Relaxed surfaces of Sc3Se4 (R-3m)

Miller indices refer to the conventional cell with roughly a = 3.9 Å, c = 38.1 Å. A slab's termination, or an adsorbate's site, needn't be the most stable one. Unless it was free, the lattice is the bulk crystal's, which may come from another functional.

A (0001) slab (Sc3Se4), relaxed in r2SCAN:
7
Lattice="3.8579 0 0 -1.929 3.341 0 0 0 24.3545" pbc="T T F"
Se 0 0 7.452
Sc 0 2.227 8.798
Se 1.929 1.114 10.578
Sc 0 0 12.177
Se 0 2.227 13.777
Sc 1.929 1.114 15.556
Se 0 0 16.902
